Relaxed structures: Ag(001) on GeO2(0001) (quartz structure)

The metal film is strained to fit the substrate, and the learned potential PET-MAD placed it. DFT then relaxed the substrate's upper half and the film's two nearest planes, with the rest of the film rigid.

The interface (48 Ag, 45 Ge and 90 O atoms), relaxed in r2SCAN+rVV10:
183
Lattice="-7.3856 4.2641 0 -2.4619 -12.7923 0 0 0 34.2468" pbc="T T F"
O -6.959 -7.739 5.5
O -2.035 -7.739 5.5
O -4.497 -3.475 5.5
O -6.959 0.789 5.5
O -2.035 0.789 5.5
O -9.351 -6.284 5.597
O -4.427 -6.284 5.597
O -6.889 -2.02 5.597
O -1.965 -2.02 5.597
O -4.427 2.245 5.597
O -4.455 -9.093 5.665
O -6.916 -4.829 5.665
O -1.993 -4.829 5.665
O -4.455 -0.565 5.665
O -6.916 3.699 5.665
Ge -6.109 -9.1 6.151
Ge -8.541 -7.676 6.218
Ge -3.617 -7.676 6.218
Ge -8.571 -4.836 6.151
Ge -3.647 -4.836 6.151
Ge -6.079 -3.411 6.218
Ge -1.155 -3.411 6.218
Ge -6.109 -0.572 6.151
Ge -1.185 -0.572 6.151
Ge -3.617 0.853 6.218
O -6.127 -9.071 7.902
O -8.588 -4.806 7.902
O -3.665 -4.806 7.902
O -6.127 -0.542 7.902
O -1.203 -0.542 7.902
O -8.482 -7.591 7.98
O -3.558 -7.591 7.98
O -6.02 -3.327 7.98
O -1.096 -3.327 7.98
O -3.558 0.937 7.98
Ge -7.49 -8.69 8.916
Ge -2.567 -8.69 8.916
Ge -5.029 -4.426 8.916
Ge -7.49 -0.162 8.916
Ge -2.567 -0.162 8.916
O -3.612 -10.022 9.336
O -6.074 -5.758 9.336
O -1.15 -5.758 9.336
O -3.612 -1.494 9.336
O -6.074 2.77 9.336
O -6.797 -8.183 10.434
O -1.874 -8.183 10.434
O -4.335 -3.919 10.434
O -6.797 0.345 10.434
O -1.874 0.345 10.434
Ge -3.568 -10.935 10.822
Ge -6.03 -6.671 10.822
Ge -8.492 -2.407 10.822
Ge -3.568 -2.407 10.822
Ge -6.03 1.858 10.822
O -9.293 -6.887 11.302
O -4.37 -6.887 11.302
O -6.831 -2.623 11.302
O -1.908 -2.623 11.302
O -4.369 1.641 11.302
O -4.37 -10.2 12.193
O -6.832 -5.936 12.193
O -1.908 -5.936 12.193
O -4.37 -1.672 12.193
O -6.832 2.592 12.193
Ge -6.024 -10.434 12.684
Ge -8.486 -6.17 12.684
Ge -3.562 -6.17 12.684
Ge -6.024 -1.906 12.684
Ge -1.101 -1.906 12.684
O -6.577 -8.874 13.238
O -6.584 -0.349 13.24
O -9.045 -4.617 13.255
O -4.112 -4.611 13.25
O -1.65 -0.35 13.261
O -8.694 -7.237 14.064
O -3.768 -7.238 14.065
O -6.226 -2.969 14.068
O -1.312 -2.976 14.062
O -3.762 1.295 14.068
Ge -7.669 -8.551 14.565
Ge -2.744 -8.545 14.586
Ge -5.199 -4.279 14.58
Ge -7.675 -0.025 14.568
Ge -2.733 -0.009 14.593
O -3.68 -9.956 15.019
O -6.132 -5.701 14.983
O -1.219 -5.707 14.986
O -3.671 -1.424 15.012
O -6.135 2.816 14.964
O -6.902 -8.123 16.079
O -1.977 -8.109 16.099
O -4.439 -3.843 16.096
O -6.901 0.403 16.078
O -1.978 0.432 16.111
Ge -3.796 -10.795 16.539
Ge -6.253 -6.556 16.493
Ge -1.328 -6.542 16.509
Ge -3.794 -2.277 16.523
Ge -6.25 1.971 16.479
O -4.809 1.647 17.437
O -2.363 -11.113 17.511
O -4.82 -6.881 17.459
O -7.269 -5.582 17.53
O -2.338 -5.556 17.544
O -7.276 -2.598 17.472
O -2.364 -2.599 17.496
O -7.268 2.956 17.505
O -4.798 -9.822 17.595
O -4.802 -1.309 17.576
Ge -4.872 -6.991 19.209
Ge -7.336 -2.723 19.221
Ge -2.408 -2.727 19.245
Ge -4.874 1.54 19.186
Ge -7.316 2.93 19.247
Ge -2.411 -11.254 19.26
Ge -4.862 -9.859 19.339
Ge -7.317 -5.594 19.273
Ge -2.396 -5.598 19.287
Ge -4.859 -1.326 19.32
O -5.676 -8.411 19.833
O -3.256 -7.011 19.834
O -8.153 -4.162 19.774
O -3.211 -4.165 19.827
O -0.78 -2.737 19.839
O -5.691 0.119 19.79
O -0.758 0.087 19.794
O -8.175 -6.986 19.879
O -5.708 -5.64 19.945
O -5.734 -2.721 19.894
O -3.279 1.525 19.871
O -5.708 2.893 19.911
O -8.187 -1.4 19.98
O -3.261 -1.403 20.016
O -3.275 -9.955 20.054
Ag -7.34 -8.529 22.689
Ag -4.46 -7.821 22.749
Ag -1.596 -7.111 22.744
Ag -5.29 -4.979 22.697
Ag -2.42 -4.266 22.744
Ag -6.105 -2.136 22.737
Ag -3.23 -1.417 22.728
Ag -6.926 0.711 22.696
Ag -4.041 1.42 22.735
Ag -3.64 -10.656 22.763
Ag -8.164 -5.682 22.752
Ag -0.368 -0.7 22.751
Ag -6.312 -6.754 24.648
Ag -5.899 2.485 24.646
Ag -5.503 -9.588 24.659
Ag -2.617 -8.879 24.677
Ag -9.172 -7.468 24.665
Ag -3.447 -6.035 24.66
Ag -7.124 -3.911 24.66
Ag -4.263 -3.199 24.654
Ag -1.384 -2.491 24.658
Ag -7.949 -1.061 24.656
Ag -5.085 -0.353 24.652
Ag -2.212 0.354 24.67
Ag -3.644 -10.659 26.628
Ag -7.337 -8.527 26.628
Ag -4.464 -7.816 26.628
Ag -1.592 -7.105 26.628
Ag -8.157 -5.684 26.628
Ag -5.285 -4.973 26.628
Ag -2.413 -4.263 26.628
Ag -6.106 -2.131 26.628
Ag -3.233 -1.42 26.628
Ag -0.361 -0.709 26.628
Ag -6.926 0.712 26.628
Ag -4.054 1.423 26.628
Ag -5.49 -9.593 28.666
Ag -2.618 -8.882 28.666
Ag -9.183 -7.461 28.666
Ag -6.311 -6.75 28.666
Ag -3.438 -6.039 28.666
Ag -7.131 -3.907 28.666
Ag -4.259 -3.197 28.666
Ag -1.387 -2.486 28.666
Ag -7.952 -1.065 28.666
Ag -5.08 -0.354 28.666
Ag -2.208 0.357 28.666
Ag -5.9 2.489 28.666

The substrate's slab alone (45 Ge and 90 O atoms), relaxed in r2SCAN+rVV10:
135
Lattice="-7.3856 4.2641 0 -2.4619 -12.7923 0 0 0 34.2468" pbc="T T F"
O -6.959 -7.739 5.5
O -2.035 -7.739 5.5
O -4.497 -3.475 5.5
O -6.959 0.789 5.5
O -2.035 0.789 5.5
O -9.351 -6.284 5.597
O -4.427 -6.284 5.597
O -6.889 -2.02 5.597
O -1.965 -2.02 5.597
O -4.427 2.245 5.597
O -4.455 -9.093 5.665
O -6.916 -4.829 5.665
O -1.993 -4.829 5.665
O -4.455 -0.565 5.665
O -6.916 3.699 5.665
Ge -6.109 -9.1 6.151
Ge -8.541 -7.676 6.218
Ge -3.617 -7.676 6.218
Ge -8.571 -4.836 6.151
Ge -3.647 -4.836 6.151
Ge -6.079 -3.411 6.218
Ge -1.155 -3.411 6.218
Ge -6.109 -0.572 6.151
Ge -1.185 -0.572 6.151
Ge -3.617 0.853 6.218
O -6.127 -9.071 7.902
O -8.588 -4.806 7.902
O -3.665 -4.806 7.902
O -6.127 -0.542 7.902
O -1.203 -0.542 7.902
O -8.482 -7.591 7.98
O -3.558 -7.591 7.98
O -6.02 -3.327 7.98
O -1.096 -3.327 7.98
O -3.558 0.937 7.98
Ge -7.49 -8.69 8.916
Ge -2.567 -8.69 8.916
Ge -5.029 -4.426 8.916
Ge -7.49 -0.162 8.916
Ge -2.567 -0.162 8.916
O -3.612 -10.022 9.336
O -6.074 -5.758 9.336
O -1.15 -5.758 9.336
O -3.612 -1.494 9.336
O -6.074 2.77 9.336
O -6.797 -8.183 10.434
O -1.874 -8.183 10.434
O -4.335 -3.919 10.434
O -6.797 0.345 10.434
O -1.874 0.345 10.434
Ge -3.568 -10.935 10.822
Ge -6.03 -6.671 10.822
Ge -8.492 -2.407 10.822
Ge -3.568 -2.407 10.822
Ge -6.03 1.858 10.822
O -9.293 -6.887 11.302
O -4.37 -6.887 11.302
O -6.831 -2.623 11.302
O -1.908 -2.623 11.302
O -4.369 1.641 11.302
O -4.37 -10.2 12.193
O -6.832 -5.936 12.193
O -1.908 -5.936 12.193
O -4.37 -1.672 12.193
O -6.832 2.592 12.193
Ge -6.024 -10.434 12.684
Ge -8.486 -6.17 12.684
Ge -3.562 -6.17 12.684
Ge -6.024 -1.906 12.684
Ge -1.101 -1.906 12.684
O -6.576 -8.871 13.228
O -9.038 -4.607 13.228
O -4.114 -4.607 13.228
O -6.577 -0.343 13.228
O -1.653 -0.343 13.228
O -8.694 -7.241 14.056
O -3.771 -7.241 14.056
O -6.233 -2.977 14.056
O -1.309 -2.977 14.056
O -3.771 1.288 14.056
Ge -7.667 -8.551 14.562
Ge -2.743 -8.551 14.562
Ge -5.205 -4.287 14.562
Ge -7.667 -0.023 14.562
Ge -2.743 -0.023 14.562
O -3.662 -9.981 14.946
O -6.124 -5.717 14.946
O -1.2 -5.717 14.946
O -3.662 -1.453 14.946
O -6.124 2.812 14.946
O -6.885 -8.122 16.06
O -1.961 -8.122 16.061
O -4.423 -3.858 16.061
O -6.885 0.406 16.06
O -1.961 0.406 16.061
Ge -3.774 -10.818 16.47
Ge -6.236 -6.554 16.47
Ge -1.312 -6.554 16.47
Ge -3.774 -2.29 16.47
Ge -6.236 1.974 16.47
O -2.331 -11.132 17.41
O -4.793 -6.868 17.41
O -7.255 -2.604 17.41
O -2.331 -2.604 17.41
O -4.793 1.66 17.41
O -4.785 -9.825 17.482
O -7.247 -5.561 17.482
O -2.323 -5.561 17.482
O -4.785 -1.297 17.482
O -7.247 2.967 17.482
Ge -2.377 -11.231 19.169
Ge -4.826 -9.837 19.231
Ge -4.839 -6.967 19.169
Ge -7.288 -5.572 19.231
Ge -2.364 -5.572 19.231
Ge -7.301 -2.703 19.169
Ge -2.377 -2.703 19.169
Ge -4.826 -1.308 19.231
Ge -4.839 1.561 19.169
Ge -7.288 2.956 19.231
O -5.647 -8.402 19.721
O -8.109 -4.137 19.721
O -3.186 -4.137 19.721
O -5.647 0.127 19.721
O -0.724 0.127 19.721
O -8.151 -6.972 19.785
O -3.227 -6.972 19.785
O -5.689 -2.708 19.785
O -0.765 -2.708 19.785
O -3.227 1.556 19.785
O -3.225 -9.896 19.889
O -5.687 -5.632 19.889
O -8.149 -1.368 19.889
O -3.225 -1.368 19.889
O -5.687 2.896 19.889

The strained film alone (48 Ag atoms), relaxed in r2SCAN+rVV10:
48
Lattice="-7.3856 4.2641 0 -2.4619 -12.7923 0 0 0 34.2468" pbc="T T F"
Ag -3.613 -10.657 22.367
Ag -7.306 -8.524 22.367
Ag -4.434 -7.814 22.367
Ag -1.561 -7.103 22.367
Ag -8.127 -5.682 22.367
Ag -5.254 -4.971 22.367
Ag -2.382 -4.26 22.367
Ag -6.075 -2.128 22.367
Ag -3.203 -1.418 22.367
Ag -0.331 -0.707 22.367
Ag -6.896 0.714 22.367
Ag -4.023 1.425 22.367
Ag -5.459 -9.59 24.289
Ag -2.586 -8.879 24.289
Ag -9.152 -7.458 24.289
Ag -6.279 -6.747 24.289
Ag -3.407 -6.037 24.289
Ag -7.1 -3.905 24.289
Ag -4.228 -3.194 24.289
Ag -1.356 -2.483 24.289
Ag -7.921 -1.062 24.289
Ag -5.048 -0.351 24.289
Ag -2.176 0.359 24.289
Ag -5.869 2.492 24.289
Ag -3.609 -10.654 26.253
Ag -7.302 -8.522 26.253
Ag -4.43 -7.811 26.253
Ag -1.558 -7.1 26.253
Ag -8.123 -5.679 26.253
Ag -5.25 -4.969 26.253
Ag -2.378 -4.258 26.253
Ag -6.071 -2.126 26.253
Ag -3.199 -1.415 26.253
Ag -0.327 -0.704 26.253
Ag -6.892 0.717 26.253
Ag -4.02 1.428 26.253
Ag -5.456 -9.588 28.291
Ag -2.583 -8.877 28.291
Ag -9.149 -7.456 28.291
Ag -6.276 -6.745 28.291
Ag -3.404 -6.034 28.291
Ag -7.097 -3.902 28.291
Ag -4.225 -3.192 28.291
Ag -1.353 -2.481 28.291
Ag -7.918 -1.06 28.291
Ag -5.045 -0.349 28.291
Ag -2.173 0.362 28.291
Ag -5.866 2.494 28.291
